Relaxed structures from a DFT study of In in place of Al at the 180° domain wall on (10-10) in wurtzite AlN

They can include metastable forms and reference structures, such as a clean host or a free molecule. Learned potentials proposed many of the starting structures, and made any amorphous part.

The defect with the wall at one place (Al215InN216), relaxed in r2SCAN+rVV10:
432
Lattice="14.9181 0 0 0 12.4148 0 -0.0006 1.5534 24.2525" pbc="T T T"
N 2.723 2.243 0.942
Al 4.643 2.243 0.948
N 7.695 2.242 0.942
Al 9.615 2.242 0.947
N 12.667 2.243 0.94
Al 14.587 2.243 0.946
N 2.724 5.346 0.941
Al 4.643 5.346 0.947
N 7.695 5.346 0.941
Al 9.615 5.346 0.947
N 12.667 5.346 0.939
Al 14.587 5.346 0.944
N 2.723 8.45 0.941
Al 4.643 8.45 0.948
Al 9.615 8.45 0.947
N 12.667 8.45 0.94
Al 14.588 8.45 0.945
N 7.695 8.45 0.941
N 2.723 11.554 0.942
Al 4.643 11.554 0.948
N 7.695 11.554 0.942
Al 9.615 11.554 0.947
N 12.668 11.554 0.94
Al 14.588 11.554 0.946
N 0.253 0.691 1.811
Al 2.141 0.691 1.803
N 5.226 0.691 1.815
Al 7.114 0.691 1.804
N 10.198 0.691 1.815
Al 12.086 0.691 1.803
N 0.253 3.796 1.81
Al 2.141 3.795 1.802
N 5.226 3.795 1.815
Al 7.114 3.795 1.804
N 10.198 3.795 1.814
Al 12.085 3.795 1.802
N 0.253 6.897 1.81
Al 2.141 6.898 1.802
N 5.226 6.898 1.814
Al 7.114 6.898 1.804
N 10.198 6.898 1.814
Al 12.085 6.898 1.802
N 0.253 10.001 1.811
Al 2.141 10.002 1.803
N 5.226 10.002 1.815
Al 7.113 10.002 1.804
N 10.198 10.002 1.815
Al 12.086 10.002 1.802
N 2.731 0.691 3.602
Al 4.626 0.691 3.608
N 7.704 0.691 3.603
Al 9.599 0.691 3.608
N 12.676 0.691 3.601
Al 14.572 0.692 3.603
N 2.732 3.796 3.6
Al 4.627 3.795 3.607
N 7.704 3.795 3.602
Al 9.598 3.795 3.607
N 12.676 3.796 3.6
Al 14.571 3.797 3.601
N 2.732 6.897 3.6
Al 4.627 6.898 3.607
N 7.704 6.898 3.602
Al 9.598 6.898 3.607
N 12.676 6.897 3.6
Al 14.571 6.895 3.601
N 2.731 10.002 3.601
Al 4.626 10.002 3.608
N 7.704 10.002 3.603
Al 9.599 10.002 3.608
N 12.676 10.001 3.601
Al 14.572 10.001 3.603
N 0.245 2.248 4.486
Al 2.144 2.245 4.492
N 5.218 2.244 4.497
Al 7.116 2.243 4.495
N 10.189 2.243 4.497
Al 12.088 2.244 4.492
N 0.244 5.346 4.495
Al 2.144 5.346 4.494
N 5.218 5.346 4.498
Al 7.116 5.346 4.496
N 10.19 5.346 4.498
Al 12.088 5.346 4.495
N 0.245 8.445 4.486
Al 2.144 8.448 4.492
N 5.218 8.449 4.497
Al 7.116 8.449 4.495
N 10.189 8.449 4.497
Al 12.088 8.449 4.492
N 0.245 11.554 4.489
Al 2.143 11.554 4.494
N 5.217 11.554 4.497
Al 7.116 11.554 4.495
N 10.191 11.554 4.498
Al 12.089 11.554 4.493
N 2.732 2.247 6.284
Al 4.628 2.245 6.288
N 7.703 2.244 6.288
Al 9.6 2.245 6.289
N 12.674 2.246 6.285
Al 14.572 2.253 6.273
N 2.73 5.347 6.288
Al 4.628 5.347 6.29
N 7.703 5.347 6.289
Al 9.6 5.347 6.291
N 12.675 5.347 6.288
Al 14.573 5.347 6.287
N 2.732 8.446 6.284
Al 4.628 8.448 6.288
N 7.703 8.449 6.288
Al 9.6 8.448 6.289
N 12.674 8.448 6.285
Al 14.572 8.441 6.273
N 2.73 11.554 6.288
Al 4.627 11.554 6.289
N 7.703 11.554 6.288
Al 9.599 11.554 6.289
N 12.676 11.554 6.287
Al 14.576 11.554 6.28
N 0.246 0.706 7.15
Al 2.144 0.696 7.177
N 5.218 0.692 7.18
Al 7.112 0.692 7.179
N 10.186 0.693 7.184
Al 12.084 0.693 7.177
N 0.243 3.796 7.181
Al 2.142 3.795 7.183
N 5.216 3.795 7.186
Al 7.114 3.796 7.184
N 10.189 3.795 7.186
Al 12.086 3.795 7.183
N 0.243 6.897 7.181
Al 2.142 6.898 7.183
N 5.216 6.898 7.186
Al 7.114 6.898 7.184
N 10.189 6.898 7.186
Al 12.086 6.898 7.183
N 0.246 9.987 7.15
Al 2.144 9.997 7.177
N 5.218 10.001 7.18
Al 7.112 10.001 7.179
N 10.186 10.001 7.184
Al 12.084 10 7.177
Al 14.575 0.709 8.933
Al 14.575 9.985 8.933
N 2.748 0.705 8.967
Al 4.639 0.698 8.975
N 7.69 0.695 8.974
Al 9.584 0.696 8.973
N 12.671 0.69 8.973
N 2.728 3.797 8.976
Al 4.627 3.797 8.979
N 7.704 3.797 8.976
Al 9.601 3.796 8.979
N 12.674 3.793 8.977
Al 14.575 3.796 8.975
N 2.728 6.897 8.976
Al 4.627 6.897 8.979
N 7.703 6.896 8.976
Al 9.601 6.898 8.979
N 12.674 6.9 8.977
Al 14.575 6.898 8.975
N 2.748 9.989 8.967
Al 4.639 9.996 8.975
N 7.69 9.999 8.974
Al 9.584 9.997 8.973
N 12.671 10.004 8.973
N 0.309 11.554 9.685
Al 2.176 11.554 9.836
Al 12.032 11.554 9.839
N 0.242 2.242 9.874
Al 2.144 2.243 9.871
N 5.219 2.248 9.872
Al 7.108 2.248 9.865
N 10.181 2.241 9.877
Al 12.079 2.241 9.866
N 0.241 5.347 9.871
Al 2.138 5.347 9.869
N 5.216 5.347 9.875
Al 7.111 5.347 9.868
N 10.188 5.347 9.875
Al 12.082 5.347 9.866
N 5.219 8.445 9.872
Al 7.108 8.445 9.865
N 0.242 8.452 9.874
Al 2.144 8.45 9.871
N 10.181 8.452 9.877
Al 12.079 8.452 9.867
N 5.208 11.554 9.875
Al 7.107 11.554 9.869
N 10.148 11.554 9.858
N 7.695 2.248 11.661
N 12.674 2.243 11.663
N 2.758 2.259 11.66
Al 4.638 2.251 11.672
Al 9.578 2.252 11.675
Al 14.567 2.29 11.678
N 2.741 5.347 11.662
Al 4.627 5.347 11.675
N 7.71 5.347 11.662
Al 9.596 5.347 11.674
N 12.676 5.347 11.661
Al 14.566 5.347 11.671
N 2.757 8.435 11.66
Al 4.638 8.443 11.672
N 7.695 8.446 11.661
Al 9.578 8.442 11.675
Al 14.567 8.404 11.678
N 12.674 8.451 11.663
N 2.713 11.554 11.669
Al 4.617 11.554 11.676
N 7.7 11.554 11.662
Al 9.593 11.554 11.676
N 12.471 11.554 11.659
In 14.573 11.554 11.68
N 0.236 3.823 12.543
Al 2.156 3.8 12.534
N 5.211 3.8 12.544
Al 7.126 3.8 12.535
N 10.173 3.797 12.542
Al 12.092 3.798 12.533
N 0.236 6.871 12.543
Al 2.156 6.894 12.534
N 5.211 6.894 12.544
Al 7.126 6.894 12.535
N 10.174 6.897 12.542
Al 12.092 6.896 12.533
N 5.199 10.002 12.543
Al 7.127 10.002 12.534
Al 12.033 9.979 12.537
N 5.199 13.107 12.543
Al 7.127 13.106 12.534
Al 12.033 13.13 12.537
N 0.303 0.86 12.628
N 0.304 9.834 12.628
Al 2.195 9.971 12.561
N 10.128 9.988 12.557
Al 2.195 13.137 12.561
N 10.128 13.121 12.557
Al 0.335 3.798 14.422
N 2.256 3.793 14.415
Al 5.311 3.799 14.421
N 7.231 3.798 14.413
Al 10.277 3.795 14.422
N 12.199 3.795 14.411
Al 0.335 6.896 14.422
N 2.256 6.901 14.415
Al 5.311 6.895 14.421
N 7.231 6.897 14.413
Al 10.277 6.899 14.422
N 12.199 6.899 14.411
N 2.294 10.004 14.444
Al 5.307 10 14.424
N 7.226 10 14.414
Al 10.259 10.001 14.433
N 12.185 10 14.411
N 2.294 13.105 14.445
Al 5.307 13.109 14.424
N 7.226 13.109 14.414
Al 10.259 13.108 14.433
N 12.185 13.109 14.411
Al 0.374 9.976 14.469
Al 0.374 13.133 14.469
N 4.735 2.25 15.296
Al 7.805 2.246 15.281
N 9.692 2.249 15.297
Al 12.782 2.243 15.278
Al 2.851 2.253 15.293
N 14.671 2.257 15.316
Al 2.836 5.347 15.279
N 4.725 5.347 15.292
Al 7.812 5.347 15.28
N 9.699 5.347 15.291
Al 12.782 5.347 15.277
N 14.67 5.347 15.294
Al 2.851 8.442 15.293
N 4.735 8.444 15.296
Al 7.805 8.448 15.28
N 9.693 8.446 15.297
N 14.671 8.437 15.316
Al 12.782 8.451 15.278
Al 2.862 11.555 15.302
N 4.744 11.555 15.299
Al 7.8 11.555 15.281
N 9.687 11.554 15.297
Al 12.783 11.555 15.266
N 14.68 11.554 15.284
N 2.249 2.247 17.088
Al 5.327 2.245 17.09
N 7.221 2.244 17.081
Al 10.296 2.246 17.087
N 12.191 2.244 17.078
Al 0.353 2.252 17.1
Al 0.35 5.347 17.088
N 2.247 5.347 17.08
Al 5.325 5.347 17.085
N 7.22 5.347 17.078
Al 10.297 5.347 17.085
N 12.192 5.347 17.077
Al 0.353 8.442 17.1
N 2.249 8.447 17.088
Al 5.328 8.449 17.09
Al 10.296 8.449 17.087
N 12.191 8.45 17.078
N 7.221 8.451 17.081
Al 0.353 11.555 17.089
N 2.249 11.555 17.09
Al 5.33 11.555 17.092
N 7.222 11.555 17.083
Al 10.298 11.555 17.086
N 12.195 11.555 17.07
Al 2.836 3.799 17.977
N 4.734 3.797 17.977
Al 7.808 3.796 17.973
N 9.706 3.797 17.977
Al 12.779 3.796 17.972
N 14.677 3.8 17.984
Al 2.836 6.896 17.977
N 4.734 6.898 17.977
Al 7.808 6.898 17.973
N 9.706 6.898 17.976
Al 12.779 6.898 17.972
N 14.677 6.894 17.984
Al 2.836 10.001 17.978
N 4.734 10.002 17.977
Al 7.809 10.002 17.973
N 9.707 10.003 17.976
Al 12.779 10.003 17.969
N 14.679 10.002 17.977
Al 2.836 13.108 17.978
N 4.734 13.107 17.977
Al 7.809 13.107 17.973
N 9.707 13.107 17.976
Al 12.78 13.107 17.969
N 14.679 13.107 17.977
Al 0.348 3.798 19.774
N 2.247 3.797 19.77
Al 5.321 3.796 19.771
N 7.219 3.796 19.767
Al 10.293 3.796 19.77
N 12.191 3.796 19.766
Al 0.348 6.897 19.774
N 2.246 6.898 19.77
Al 5.321 6.899 19.771
N 7.22 6.899 19.767
Al 10.293 6.899 19.77
N 12.191 6.899 19.766
Al 0.348 10.003 19.771
N 2.246 10.002 19.77
Al 5.321 10.002 19.771
N 7.22 10.003 19.767
Al 10.294 10.003 19.769
N 12.193 10.004 19.764
Al 0.348 13.107 19.771
N 2.246 13.107 19.77
Al 5.322 13.107 19.771
N 7.22 13.107 19.767
Al 10.294 13.107 19.769
N 12.193 13.106 19.764
Al 2.838 2.244 20.658
N 4.733 2.244 20.663
Al 7.811 2.244 20.656
N 9.706 2.244 20.661
Al 12.783 2.244 20.654
N 14.678 2.244 20.663
Al 2.839 5.347 20.659
N 4.733 5.347 20.663
Al 7.811 5.347 20.656
N 9.705 5.347 20.662
Al 12.782 5.347 20.656
N 14.677 5.347 20.666
Al 2.838 8.45 20.658
N 4.733 8.451 20.662
Al 7.811 8.451 20.656
N 9.706 8.451 20.661
Al 12.783 8.451 20.654
N 14.678 8.451 20.662
Al 2.838 11.555 20.657
N 4.733 11.555 20.662
Al 7.811 11.555 20.656
N 9.706 11.555 20.661
Al 12.783 11.555 20.654
N 14.678 11.555 20.662
N 7.212 2.244 22.449
N 12.184 2.244 22.448
N 7.212 5.348 22.449
N 12.183 5.347 22.449
N 7.212 8.451 22.449
N 12.183 8.452 22.447
N 7.212 11.555 22.449
N 12.183 11.555 22.447
Al 0.35 2.244 22.46
N 2.238 2.244 22.451
Al 5.324 2.244 22.461
Al 10.296 2.244 22.46
Al 0.351 5.348 22.462
N 2.239 5.347 22.451
Al 5.324 5.348 22.461
Al 10.296 5.347 22.46
Al 0.351 8.452 22.46
N 2.238 8.451 22.45
Al 5.324 8.451 22.46
Al 10.296 8.451 22.459
Al 0.351 11.555 22.46
N 2.238 11.555 22.45
Al 5.324 11.555 22.46
Al 10.296 11.555 22.459
Al 2.822 3.796 23.318
N 4.742 3.796 23.323
Al 7.794 3.796 23.317
N 9.714 3.795 23.323
Al 12.766 3.796 23.315
N 14.686 3.795 23.322
Al 2.822 6.9 23.317
N 4.742 6.9 23.323
Al 7.794 6.9 23.316
N 9.714 6.9 23.322
Al 12.766 6.9 23.314
N 14.686 6.9 23.32
Al 2.822 10.003 23.317
N 4.742 10.003 23.323
Al 7.794 10.003 23.316
N 9.714 10.003 23.322
Al 12.766 10.003 23.315
N 14.686 10.003 23.321
Al 2.822 13.107 23.317
N 4.742 13.107 23.323
Al 7.794 13.107 23.316
N 9.714 13.107 23.322
Al 12.766 13.107 23.315
N 14.686 13.107 23.321

The defect with the wall at one place (Al215InN216), relaxed in r2SCAN+rVV10:
432
Lattice="14.9181 0 0 0 12.4148 0 -0.0006 1.5534 24.2525" pbc="T T T"
N 2.724 2.242 0.941
Al 4.643 2.243 0.947
N 7.696 2.242 0.941
Al 9.615 2.242 0.947
N 12.668 2.243 0.941
Al 14.588 2.243 0.946
N 2.724 5.346 0.94
Al 4.643 5.346 0.947
N 7.696 5.346 0.941
Al 9.615 5.346 0.947
N 12.667 5.346 0.94
Al 14.587 5.346 0.944
N 2.724 8.45 0.941
Al 4.643 8.45 0.947
N 7.696 8.45 0.941
Al 9.615 8.45 0.947
N 12.668 8.45 0.94
Al 14.588 8.45 0.946
N 2.724 11.554 0.941
Al 4.643 11.553 0.947
N 7.696 11.554 0.941
Al 9.615 11.554 0.947
N 12.668 11.554 0.941
Al 14.588 11.553 0.946
N 0.254 0.691 1.811
Al 2.141 0.691 1.803
N 5.226 0.691 1.815
Al 7.114 0.691 1.804
N 10.198 0.691 1.814
Al 12.086 0.691 1.803
N 0.254 3.796 1.81
Al 2.142 3.795 1.802
N 5.227 3.795 1.814
Al 7.114 3.794 1.804
N 10.198 3.795 1.814
Al 12.086 3.795 1.802
N 0.254 6.897 1.81
Al 2.142 6.897 1.802
N 5.227 6.898 1.814
Al 7.114 6.898 1.804
N 10.198 6.898 1.814
Al 12.086 6.898 1.802
N 0.254 10.001 1.811
Al 2.141 10.002 1.803
N 5.226 10.002 1.814
Al 7.114 10.002 1.804
N 10.198 10.002 1.814
Al 12.086 10.002 1.803
N 2.732 0.691 3.601
Al 4.627 0.691 3.608
N 7.705 0.691 3.603
Al 9.599 0.691 3.608
N 12.677 0.691 3.602
Al 14.573 0.692 3.604
N 2.733 3.796 3.6
Al 4.627 3.795 3.607
N 7.705 3.795 3.602
Al 9.599 3.795 3.607
N 12.677 3.796 3.6
Al 14.572 3.798 3.602
N 2.733 6.897 3.6
Al 4.627 6.897 3.607
N 7.705 6.898 3.602
Al 9.599 6.897 3.607
N 12.676 6.897 3.6
Al 14.572 6.895 3.602
N 2.732 10.001 3.601
Al 4.627 10.001 3.608
N 7.705 10.002 3.602
Al 9.599 10.002 3.608
N 12.677 10.001 3.601
Al 14.573 10 3.603
N 0.246 2.248 4.486
Al 2.145 2.245 4.492
N 5.219 2.244 4.496
Al 7.118 2.243 4.495
N 10.19 2.243 4.497
Al 12.089 2.244 4.493
N 0.245 5.346 4.496
Al 2.145 5.346 4.495
N 5.219 5.346 4.498
Al 7.117 5.346 4.496
N 10.191 5.346 4.499
Al 12.09 5.346 4.496
N 0.246 8.445 4.486
Al 2.145 8.448 4.492
N 5.219 8.449 4.496
Al 7.118 8.449 4.495
N 10.19 8.449 4.497
Al 12.089 8.449 4.493
N 0.246 11.554 4.489
Al 2.144 11.554 4.494
N 5.218 11.554 4.497
Al 7.117 11.554 4.495
N 10.192 11.554 4.498
Al 12.091 11.554 4.494
N 2.734 2.247 6.284
Al 4.63 2.245 6.288
N 7.705 2.244 6.289
Al 9.601 2.245 6.288
N 12.675 2.245 6.286
Al 14.573 2.253 6.273
N 2.732 5.347 6.288
Al 4.629 5.346 6.29
N 7.705 5.346 6.289
Al 9.602 5.347 6.291
N 12.676 5.347 6.29
Al 14.574 5.347 6.288
N 2.734 8.446 6.284
Al 4.63 8.448 6.288
N 7.704 8.448 6.289
Al 9.601 8.448 6.288
N 12.675 8.448 6.286
Al 14.573 8.44 6.273
N 2.731 11.554 6.288
Al 4.629 11.554 6.289
N 7.705 11.554 6.289
Al 9.601 11.554 6.289
N 12.677 11.554 6.288
Al 14.578 11.554 6.28
N 0.247 0.707 7.15
Al 2.146 0.696 7.177
N 5.22 0.692 7.18
Al 7.114 0.692 7.18
N 10.188 0.693 7.184
Al 12.086 0.693 7.18
N 0.244 3.796 7.183
Al 2.143 3.796 7.183
N 5.218 3.796 7.186
Al 7.116 3.796 7.185
N 10.191 3.795 7.186
Al 12.088 3.795 7.185
N 0.244 6.897 7.183
Al 2.143 6.898 7.183
N 5.218 6.898 7.186
Al 7.116 6.897 7.185
N 10.191 6.898 7.186
Al 12.088 6.898 7.185
N 0.248 9.986 7.15
Al 2.146 9.997 7.177
N 5.22 10.001 7.18
Al 7.114 10.001 7.18
N 10.188 10 7.184
Al 12.086 10 7.18
Al 14.575 0.709 8.932
Al 14.575 9.984 8.932
N 2.751 0.705 8.966
Al 4.641 0.698 8.973
N 7.691 0.695 8.975
Al 9.585 0.697 8.972
N 12.673 0.689 8.975
N 2.73 3.797 8.976
Al 4.628 3.797 8.978
N 7.705 3.797 8.977
Al 9.602 3.796 8.978
N 12.676 3.793 8.979
Al 14.575 3.795 8.976
N 2.73 6.896 8.976
Al 4.628 6.896 8.978
N 7.705 6.896 8.977
Al 9.602 6.898 8.978
N 12.676 6.901 8.979
Al 14.575 6.898 8.976
N 2.751 9.988 8.966
Al 4.641 9.995 8.974
N 7.691 9.999 8.975
Al 9.585 9.997 8.972
N 12.673 10.004 8.975
N 0.312 11.554 9.681
Al 2.18 11.554 9.837
Al 12.034 11.554 9.847
N 0.244 2.24 9.876
Al 2.149 2.244 9.874
N 5.221 2.248 9.873
Al 7.112 2.248 9.871
N 10.184 2.241 9.876
Al 12.084 2.24 9.875
N 0.243 5.347 9.874
Al 2.143 5.347 9.874
N 5.218 5.347 9.875
Al 7.115 5.347 9.874
N 10.19 5.347 9.875
Al 12.087 5.347 9.873
Al 2.149 8.45 9.874
N 5.221 8.445 9.873
Al 7.112 8.445 9.871
N 0.244 8.454 9.876
N 10.184 8.452 9.876
Al 12.084 8.453 9.875
N 5.211 11.554 9.875
Al 7.113 11.554 9.875
N 10.149 11.554 9.856
N 7.691 2.247 11.666
N 12.672 2.242 11.67
N 2.751 2.258 11.662
Al 4.642 2.25 11.667
Al 9.585 2.251 11.669
Al 14.575 2.286 11.678
N 2.735 5.347 11.666
Al 4.631 5.347 11.67
N 7.704 5.347 11.667
Al 9.601 5.347 11.669
N 12.673 5.347 11.666
Al 14.573 5.347 11.668
N 2.751 8.436 11.662
Al 4.642 8.443 11.667
N 7.691 8.447 11.666
Al 9.585 8.442 11.669
Al 14.576 8.408 11.678
N 12.672 8.452 11.67
N 2.707 11.554 11.668
Al 4.623 11.554 11.67
N 7.699 11.554 11.668
Al 9.604 11.554 11.67
N 12.466 11.554 11.667
In 14.578 11.554 11.669
N 0.247 3.821 12.571
Al 2.142 3.8 12.56
N 5.219 3.799 12.569
Al 7.111 3.799 12.561
N 10.186 3.797 12.565
Al 12.081 3.798 12.56
N 0.247 6.873 12.571
Al 2.142 6.894 12.56
N 5.219 6.895 12.569
Al 7.111 6.895 12.561
N 10.186 6.897 12.565
Al 12.081 6.896 12.56
Al 2.178 9.971 12.58
N 5.211 10.002 12.567
Al 7.11 10.003 12.559
N 10.148 9.986 12.575
Al 12.031 9.98 12.572
Al 2.178 13.137 12.58
N 5.211 13.106 12.567
Al 7.11 13.105 12.559
N 10.148 13.122 12.575
Al 12.031 13.128 12.572
N 0.312 0.856 12.665
N 0.312 9.838 12.665
N 2.736 3.795 14.357
Al 4.625 3.796 14.367
N 7.711 3.797 14.355
Al 9.598 3.796 14.366
N 12.683 3.796 14.353
Al 14.574 3.8 14.371
N 2.736 6.899 14.357
Al 4.625 6.898 14.367
N 7.711 6.898 14.355
Al 9.598 6.898 14.366
N 12.683 6.899 14.353
Al 14.574 6.894 14.371
N 2.756 9.999 14.375
Al 4.637 10.001 14.375
N 7.699 10.001 14.359
Al 9.582 9.999 14.374
N 12.68 10 14.352
Al 14.571 9.974 14.407
N 2.756 13.11 14.375
Al 4.637 13.108 14.375
N 7.699 13.108 14.359
Al 9.582 13.11 14.374
N 12.679 13.109 14.352
Al 14.571 13.135 14.407
Al 2.155 2.247 15.235
N 5.211 2.249 15.234
Al 7.126 2.248 15.227
N 10.177 2.245 15.233
Al 12.097 2.247 15.226
N 0.233 5.347 15.24
Al 2.153 5.347 15.227
N 5.207 5.347 15.232
Al 7.127 5.347 15.224
N 10.182 5.347 15.23
Al 12.101 5.347 15.224
Al 2.154 8.447 15.235
N 5.211 8.445 15.234
Al 7.126 8.446 15.227
N 10.177 8.449 15.233
Al 12.097 8.447 15.226
N 0.235 11.554 15.23
Al 2.162 11.554 15.227
N 5.213 11.554 15.236
Al 7.126 11.555 15.229
N 10.174 11.554 15.228
Al 12.096 11.554 15.219
N 0.233 2.264 15.265
N 0.233 8.43 15.265
N 2.26 2.245 17.114
Al 5.308 2.245 17.112
N 7.229 2.244 17.105
Al 10.279 2.245 17.111
N 12.199 2.245 17.103
Al 0.34 2.251 17.13
Al 0.335 5.347 17.116
N 2.256 5.347 17.106
Al 5.308 5.347 17.11
N 7.228 5.347 17.102
Al 10.28 5.347 17.109
N 12.201 5.347 17.102
Al 0.34 8.443 17.13
N 2.259 8.449 17.114
Al 5.308 8.45 17.112
Al 10.279 8.45 17.111
N 12.2 8.45 17.103
N 7.229 8.45 17.105
Al 0.338 11.555 17.113
N 2.255 11.555 17.107
Al 5.31 11.555 17.113
N 7.23 11.555 17.106
Al 10.279 11.555 17.108
N 12.2 11.555 17.098
Al 2.84 3.797 17.971
N 4.727 3.797 17.98
Al 7.81 3.796 17.966
N 9.697 3.796 17.978
Al 12.782 3.796 17.968
N 14.669 3.8 17.99
Al 2.84 6.897 17.971
N 4.727 6.898 17.98
Al 7.81 6.898 17.966
N 9.697 6.898 17.978
Al 12.782 6.898 17.968
N 14.669 6.894 17.99
Al 2.84 10.003 17.969
N 4.727 10.003 17.979
Al 7.81 10.002 17.967
N 9.698 10.003 17.977
Al 12.782 10.003 17.964
N 14.67 10.003 17.981
Al 2.84 13.106 17.969
N 4.727 13.106 17.979
Al 7.81 13.107 17.967
N 9.698 13.107 17.977
Al 12.782 13.106 17.965
N 14.67 13.106 17.981
Al 0.35 3.798 19.78
N 2.246 3.797 19.77
Al 5.323 3.796 19.774
N 7.219 3.796 19.766
Al 10.294 3.796 19.773
N 12.19 3.796 19.766
Al 0.35 6.897 19.78
N 2.246 6.898 19.77
Al 5.323 6.899 19.774
N 7.219 6.899 19.766
Al 10.294 6.899 19.773
N 12.19 6.899 19.766
Al 0.35 10.004 19.776
N 2.246 10.003 19.768
Al 5.323 10.003 19.774
N 7.219 10.003 19.766
Al 10.295 10.003 19.772
N 12.191 10.003 19.764
Al 0.35 13.106 19.776
N 2.246 13.106 19.768
Al 5.323 13.107 19.774
N 7.219 13.107 19.766
Al 10.295 13.107 19.772
N 12.191 13.106 19.764
Al 2.836 2.244 20.655
N 4.733 2.244 20.662
Al 7.809 2.244 20.654
N 9.705 2.244 20.661
Al 12.781 2.244 20.653
N 14.677 2.243 20.663
Al 2.837 5.347 20.657
N 4.733 5.347 20.663
Al 7.809 5.347 20.654
N 9.704 5.347 20.661
Al 12.78 5.347 20.655
N 14.676 5.347 20.668
Al 2.837 8.451 20.655
N 4.733 8.451 20.661
Al 7.809 8.451 20.653
N 9.705 8.451 20.66
Al 12.781 8.451 20.653
N 14.677 8.452 20.663
Al 2.837 11.555 20.655
N 4.733 11.555 20.662
Al 7.809 11.555 20.653
N 9.705 11.555 20.66
Al 12.781 11.555 20.653
N 14.677 11.555 20.663
N 2.238 2.244 22.45
N 7.211 2.244 22.449
N 12.183 2.244 22.448
N 7.212 5.347 22.449
N 12.182 5.347 22.449
N 2.238 8.451 22.45
N 7.211 8.451 22.448
N 12.183 8.452 22.448
N 2.238 11.555 22.45
N 7.211 11.555 22.448
N 12.183 11.555 22.448
Al 0.351 2.244 22.461
Al 5.324 2.244 22.461
Al 10.296 2.244 22.46
Al 0.351 5.347 22.463
N 2.239 5.347 22.451
Al 5.324 5.347 22.461
Al 10.296 5.347 22.46
Al 0.351 8.452 22.461
Al 5.324 8.451 22.46
Al 10.296 8.451 22.459
Al 0.351 11.555 22.461
Al 5.324 11.555 22.46
Al 10.296 11.555 22.46
Al 2.822 3.795 23.317
N 4.742 3.796 23.322
Al 7.794 3.796 23.316
N 9.714 3.795 23.322
Al 12.766 3.795 23.315
N 14.686 3.795 23.322
Al 2.822 6.9 23.316
N 4.742 6.9 23.322
Al 7.794 6.899 23.316
N 9.714 6.9 23.321
Al 12.766 6.9 23.314
N 14.686 6.9 23.321
Al 2.822 10.003 23.316
N 4.742 10.003 23.322
Al 7.794 10.003 23.316
N 9.714 10.003 23.322
Al 12.766 10.003 23.315
N 14.686 10.003 23.321
Al 2.822 13.107 23.316
N 4.742 13.107 23.322
Al 7.794 13.107 23.316
N 9.714 13.107 23.322
Al 12.766 13.107 23.315
N 14.686 13.107 23.322
